Relaxed surfaces of Fe5B2 (C2/c)

Miller indices refer to the conventional cell with roughly a = 11.6 Å, b = 4.5 Å, c = 5.4 Å, beta = 97.0°. A slab's termination, or an adsorbate's site, needn't be the most stable one. Unless it was free, the lattice is the bulk crystal's, which may come from another functional.

A (510) slab with H added as an adsorbate (16 B, 40 Fe and 1 H atoms, net moment 86.7 μB), relaxed in RPBE with the first 29 atoms held:
57
Lattice="5.365 0 0 -0.7625 12.6876 0 0 0 21.7075" pbc="T T F"
B 3.542 1.835 5.993
Fe 1.732 11.08 6.137
B 1.391 6.956 6.191
Fe 2.564 3.571 6.281
Fe 3.243 6.134 6.405
Fe 1.707 1.172 6.495
Fe 5.178 2.805 6.582
Fe 2.449 8.667 6.602
Fe 4.457 10.236 6.553
Fe 4.327 0.195 6.839
Fe 0.728 5.164 6.917
Fe -0.225 7.913 6.945
B 0.098 12.059 7.019
B 4.124 4.442 7.305
B 1.397 2.974 7.925
B 2.8 10.38 7.869
Fe 3.312 2.049 8.244
Fe 1.747 6.957 8.281
Fe 1.725 12.095 8.332
Fe 0.928 9.634 8.469
Fe 2.533 4.6 8.643
Fe 4.432 6.175 8.618
Fe 0.618 1.134 8.674
Fe 4.423 11.364 8.687
Fe 3.601 8.766 8.931
Fe -0.182 3.812 8.998
B 4.081 0.383 9.241
B 0.135 7.88 9.193
B 2.836 6.344 9.967
B 0.656 11.535 10.026
Fe 1.734 2.913 10.207
Fe 2.555 10.65 10.256
Fe 0.935 5.591 10.535
Fe 1.735 8.051 10.518
Fe 2.492 0.544 10.595
Fe 4.387 2.127 10.562
Fe -0.146 9.786 10.75
Fe 4.427 7.321 10.875
Fe 4.411 12.453 10.925
Fe 3.604 4.673 10.963
B 0.156 3.75 11.283
B 3.352 9.044 11.34
B 2.793 2.293 11.897
B 0.705 7.335 12.178
Fe 0.825 1.565 12.286
Fe 1.001 11.486 12.293
Fe 2.602 6.525 12.373
Fe 1.737 3.921 12.63
Fe 1.692 9.146 12.647
Fe 3.667 10.781 12.615
Fe -0.158 5.551 12.712
Fe 3.674 0.611 12.797
Fe 4.355 3.153 12.929
B -0.606 12.466 13.006
Fe 4.449 8.331 13.052
B 3.376 4.884 13.224
H 2.109 10.63 13.499

A (510) slab with H added as an adsorbate (16 B, 40 Fe and 1 H atoms, net moment 86.6 μB), relaxed in RPBE with the first 29 atoms held:
57
Lattice="5.365 0 0 -0.7625 12.6876 0 0 0 21.7075" pbc="T T F"
B 3.542 1.835 5.993
Fe 1.732 11.08 6.137
B 1.391 6.956 6.191
Fe 2.564 3.571 6.281
Fe 3.243 6.134 6.405
Fe 1.707 1.172 6.495
Fe 5.178 2.805 6.582
Fe 2.449 8.667 6.602
Fe 4.457 10.236 6.553
Fe 4.327 0.195 6.839
Fe 0.728 5.164 6.917
Fe -0.225 7.913 6.945
B 0.098 12.059 7.019
B 4.124 4.442 7.305
B 1.397 2.974 7.925
B 2.8 10.38 7.869
Fe 3.312 2.049 8.244
Fe 1.747 6.957 8.281
Fe 1.725 12.095 8.332
Fe 0.928 9.634 8.469
Fe 2.533 4.6 8.643
Fe 4.432 6.175 8.618
Fe 0.618 1.134 8.674
Fe 4.423 11.364 8.687
Fe 3.601 8.766 8.931
Fe -0.182 3.812 8.998
B 4.081 0.383 9.241
B 0.135 7.88 9.193
B 2.836 6.344 9.967
B 0.656 11.535 10.011
Fe 1.735 2.913 10.209
Fe 2.567 10.671 10.275
Fe 0.93 5.585 10.518
Fe 1.726 8.052 10.531
Fe 2.489 0.547 10.59
Fe 4.389 2.125 10.561
Fe -0.12 9.781 10.753
Fe 4.426 7.32 10.882
Fe 4.412 12.455 10.921
Fe 3.605 4.671 10.96
B 0.157 3.752 11.284
B 3.364 9.048 11.273
B 2.795 2.288 11.896
B 0.673 7.397 12.214
Fe 1.016 11.504 12.248
Fe 0.825 1.562 12.284
Fe 2.548 6.492 12.351
Fe 1.737 3.919 12.631
Fe 3.703 10.738 12.643
Fe -0.155 5.569 12.698
Fe 1.764 9.144 12.692
Fe 3.675 0.594 12.795
Fe 4.356 3.156 12.925
B -0.604 12.452 13
Fe 4.336 8.352 13.06
B 3.381 4.89 13.215
H 3.154 9.522 13.849

A (510) slab with H added as an adsorbate (16 B, 40 Fe and 1 H atoms, net moment 86.6 μB), relaxed in RPBE with the first 29 atoms held:
57
Lattice="5.365 0 0 -0.7625 12.6876 0 0 0 21.7075" pbc="T T F"
B 3.542 1.835 5.993
Fe 1.732 11.08 6.137
B 1.391 6.956 6.191
Fe 2.564 3.571 6.281
Fe 3.243 6.134 6.405
Fe 1.707 1.172 6.495
Fe 5.178 2.805 6.582
Fe 2.449 8.667 6.602
Fe 4.457 10.236 6.553
Fe 4.327 0.195 6.839
Fe 0.728 5.164 6.917
Fe -0.225 7.913 6.945
B 0.098 12.059 7.019
B 4.124 4.442 7.305
B 1.397 2.974 7.925
B 2.8 10.38 7.869
Fe 3.312 2.049 8.244
Fe 1.747 6.957 8.281
Fe 1.725 12.095 8.332
Fe 0.928 9.634 8.469
Fe 2.533 4.6 8.643
Fe 4.432 6.175 8.618
Fe 0.618 1.134 8.674
Fe 4.423 11.364 8.687
Fe 3.601 8.766 8.931
Fe -0.182 3.812 8.998
B 4.081 0.383 9.241
B 0.135 7.88 9.193
B 2.836 6.344 9.967
B 0.66 11.526 10.021
Fe 1.739 2.913 10.213
Fe 2.559 10.649 10.266
Fe 0.936 5.59 10.536
Fe 1.733 8.052 10.52
Fe 2.486 0.549 10.582
Fe 4.381 2.122 10.574
Fe -0.152 9.787 10.747
Fe 4.426 7.322 10.876
Fe 4.418 12.456 10.913
Fe 3.609 4.68 10.963
B 0.154 3.746 11.286
B 3.349 9.042 11.356
B 2.79 2.264 11.922
B 0.694 7.34 12.182
Fe 0.815 1.572 12.283
Fe 1 11.495 12.274
Fe 2.597 6.528 12.373
Fe 1.741 3.92 12.626
Fe 3.696 10.757 12.628
Fe -0.153 5.549 12.716
Fe 1.674 9.158 12.652
Fe 3.672 0.562 12.793
Fe 4.346 3.15 12.933
B -0.587 12.469 12.997
Fe 4.44 8.352 13.065
B 3.376 4.889 13.222
H 2.342 11.602 13.427

A (510) slab with CH3 added as an adsorbate (16 B, 1 C, 40 Fe and 3 H atoms, net moment 86.4 μB), relaxed in RPBE with the first 29 atoms held:
60
Lattice="5.365 0 0 -0.7625 12.6876 0 0 0 21.7075" pbc="T T F"
B 3.542 1.835 5.993
Fe 1.732 11.08 6.137
B 1.391 6.956 6.191
Fe 2.564 3.571 6.281
Fe 3.243 6.134 6.405
Fe 1.707 1.172 6.495
Fe 5.178 2.805 6.582
Fe 2.449 8.667 6.602
Fe 4.457 10.236 6.553
Fe 4.327 0.195 6.839
Fe 0.728 5.164 6.917
Fe -0.225 7.913 6.945
B 0.098 12.059 7.019
B 4.124 4.442 7.305
B 1.397 2.974 7.925
B 2.8 10.38 7.869
Fe 3.312 2.049 8.244
Fe 1.747 6.957 8.281
Fe 1.725 12.095 8.332
Fe 0.928 9.634 8.469
Fe 2.533 4.6 8.643
Fe 4.432 6.175 8.618
Fe 0.618 1.134 8.674
Fe 4.423 11.364 8.687
Fe 3.601 8.766 8.931
Fe -0.182 3.812 8.998
B 4.081 0.383 9.241
B 0.135 7.88 9.193
B 2.836 6.344 9.967
B 0.656 11.528 10.011
Fe 1.738 2.916 10.207
Fe 2.569 10.669 10.285
Fe 0.928 5.581 10.503
Fe 1.726 8.056 10.528
Fe 2.485 0.554 10.583
Fe 4.397 2.123 10.558
Fe -0.119 9.774 10.763
Fe 4.425 7.318 10.876
Fe 4.408 12.445 10.926
Fe 3.605 4.667 10.957
B 0.161 3.754 11.282
B 3.362 9.048 11.298
B 2.804 2.299 11.891
B 0.658 7.438 12.22
Fe 1.035 11.524 12.236
Fe 0.833 1.573 12.279
Fe 2.528 6.487 12.334
Fe 1.74 3.928 12.629
Fe -0.152 5.585 12.683
Fe 1.784 9.151 12.706
Fe 3.708 10.748 12.682
Fe 3.685 0.602 12.781
Fe 4.363 3.165 12.923
B -0.587 12.467 12.997
Fe 4.296 8.337 13.062
B 3.387 4.901 13.208
C 3.124 9.518 14.507
H 2.083 9.328 14.856
H 3.399 10.505 14.924
H 3.735 8.776 15.077

A (510) slab with CH3 added as an adsorbate (16 B, 1 C, 40 Fe and 3 H atoms, net moment 87 μB), relaxed in RPBE with the first 29 atoms held:
60
Lattice="5.365 0 0 -0.7625 12.6876 0 0 0 21.7075" pbc="T T F"
B 3.542 1.835 5.993
Fe 1.732 11.08 6.137
B 1.391 6.956 6.191
Fe 2.564 3.571 6.281
Fe 3.243 6.134 6.405
Fe 1.707 1.172 6.495
Fe 5.178 2.805 6.582
Fe 2.449 8.667 6.602
Fe 4.457 10.236 6.553
Fe 4.327 0.195 6.839
Fe 0.728 5.164 6.917
Fe -0.225 7.913 6.945
B 0.098 12.059 7.019
B 4.124 4.442 7.305
B 1.397 2.974 7.925
B 2.8 10.38 7.869
Fe 3.312 2.049 8.244
Fe 1.747 6.957 8.281
Fe 1.725 12.095 8.332
Fe 0.928 9.634 8.469
Fe 2.533 4.6 8.643
Fe 4.432 6.175 8.618
Fe 0.618 1.134 8.674
Fe 4.423 11.364 8.687
Fe 3.601 8.766 8.931
Fe -0.182 3.812 8.998
B 4.081 0.383 9.241
B 0.135 7.88 9.193
B 2.836 6.344 9.967
B 0.642 11.542 10.01
Fe 1.741 2.928 10.196
Fe 2.549 10.642 10.284
Fe 0.935 5.592 10.528
Fe 1.733 8.047 10.517
Fe 2.485 0.557 10.577
Fe 4.397 2.125 10.552
Fe -0.145 9.784 10.744
Fe 4.428 7.313 10.868
Fe 3.608 4.677 10.96
Fe 4.384 12.442 10.982
B 0.162 3.752 11.277
B 3.352 9.022 11.35
B 2.807 2.318 11.872
B 0.692 7.342 12.177
Fe 1.04 11.513 12.23
Fe 0.842 1.574 12.25
Fe 2.586 6.523 12.366
Fe 1.743 3.923 12.628
Fe 3.721 10.653 12.637
Fe -0.151 5.552 12.713
Fe 1.676 9.166 12.655
Fe 3.636 0.661 12.781
Fe 4.371 3.168 12.916
Fe 4.418 8.285 13.082
B -0.605 12.47 13.101
B 3.379 4.891 13.226
C 4.023 12.14 14.527
H 3.684 11.078 14.688
H 3.899 0.086 14.806
H -0.596 12.33 15.314

A (510) slab with CH3 added as an adsorbate (16 B, 1 C, 40 Fe and 3 H atoms, net moment 86.6 μB), relaxed in RPBE with the first 29 atoms held:
60
Lattice="5.365 0 0 -0.7625 12.6876 0 0 0 21.7075" pbc="T T F"
B 3.542 1.835 5.993
Fe 1.732 11.08 6.137
B 1.391 6.956 6.191
Fe 2.564 3.571 6.281
Fe 3.243 6.134 6.405
Fe 1.707 1.172 6.495
Fe 5.178 2.805 6.582
Fe 2.449 8.667 6.602
Fe 4.457 10.236 6.553
Fe 4.327 0.195 6.839
Fe 0.728 5.164 6.917
Fe -0.225 7.913 6.945
B 0.098 12.059 7.019
B 4.124 4.442 7.305
B 1.397 2.974 7.925
B 2.8 10.38 7.869
Fe 3.312 2.049 8.244
Fe 1.747 6.957 8.281
Fe 1.725 12.095 8.332
Fe 0.928 9.634 8.469
Fe 2.533 4.6 8.643
Fe 4.432 6.175 8.618
Fe 0.618 1.134 8.674
Fe 4.423 11.364 8.687
Fe 3.601 8.766 8.931
Fe -0.182 3.812 8.998
B 4.081 0.383 9.241
B 0.135 7.88 9.193
B 2.836 6.344 9.967
B 0.665 11.497 10.014
Fe 1.733 2.913 10.202
Fe 2.542 10.581 10.331
Fe 0.936 5.6 10.525
Fe 1.752 8.069 10.518
Fe 2.485 0.538 10.587
Fe 4.381 2.13 10.554
Fe -0.169 9.762 10.75
Fe 4.422 7.325 10.873
Fe 4.41 12.443 10.912
Fe 3.602 4.673 10.96
B 0.155 3.751 11.274
B 3.331 8.961 11.504
B 2.791 2.297 11.887
B 0.694 7.321 12.112
Fe 1.015 11.519 12.244
Fe 0.819 1.571 12.276
Fe 2.618 6.562 12.354
Fe 1.738 3.928 12.618
Fe 3.65 10.793 12.584
Fe -0.156 5.544 12.701
Fe 3.676 0.625 12.794
Fe 1.612 9.137 12.765
Fe 4.352 3.163 12.926
B -0.611 12.476 12.998
Fe 4.63 8.415 13.142
B 3.368 4.903 13.208
C 0.471 8.957 14.749
H 1.556 9.188 14.887
H -0.056 9.791 15.232
H 0.308 8.021 15.314

A (510) slab (16 B and 40 Fe atoms, net moment 87 μB), relaxed in RPBE with the first 29 atoms held:
56
Lattice="5.365 0 0 -0.7625 12.6876 0 0 0 21.7075" pbc="T T F"
B 3.542 1.835 5.993
Fe 1.732 11.08 6.137
B 1.391 6.956 6.191
Fe 2.564 3.571 6.281
Fe 3.243 6.134 6.405
Fe 1.707 1.172 6.495
Fe 5.178 2.805 6.582
Fe 2.449 8.667 6.602
Fe 4.457 10.236 6.553
Fe 4.327 0.195 6.839
Fe 0.728 5.164 6.917
Fe -0.225 7.913 6.945
B 0.098 12.059 7.019
B 4.124 4.442 7.305
B 1.397 2.974 7.925
B 2.8 10.38 7.869
Fe 3.312 2.049 8.244
Fe 1.747 6.957 8.281
Fe 1.725 12.095 8.332
Fe 0.928 9.634 8.469
Fe 2.533 4.6 8.643
Fe 4.432 6.175 8.618
Fe 0.618 1.134 8.674
Fe 4.423 11.364 8.687
Fe 3.601 8.766 8.931
Fe -0.182 3.812 8.998
B 4.081 0.383 9.241
B 0.135 7.88 9.193
B 2.836 6.344 9.967
B 0.655 11.534 10.015
Fe 1.736 2.915 10.21
Fe 2.556 10.648 10.279
Fe 0.936 5.591 10.532
Fe 1.733 8.052 10.522
Fe 2.488 0.548 10.59
Fe 4.385 2.127 10.564
Fe -0.138 9.781 10.741
Fe 4.429 7.32 10.875
Fe 4.405 12.456 10.927
Fe 3.608 4.68 10.965
B 0.156 3.752 11.284
B 3.354 9.035 11.343
B 2.793 2.284 11.903
B 0.691 7.356 12.19
Fe 0.825 1.563 12.29
Fe 1.016 11.501 12.262
Fe 2.587 6.531 12.371
Fe 1.74 3.922 12.627
Fe 3.708 10.748 12.611
Fe -0.154 5.556 12.713
Fe 1.695 9.175 12.656
Fe 3.676 0.593 12.804
Fe 4.352 3.155 12.927
B -0.598 12.46 13.017
Fe 4.421 8.33 13.071
B 3.377 4.892 13.217
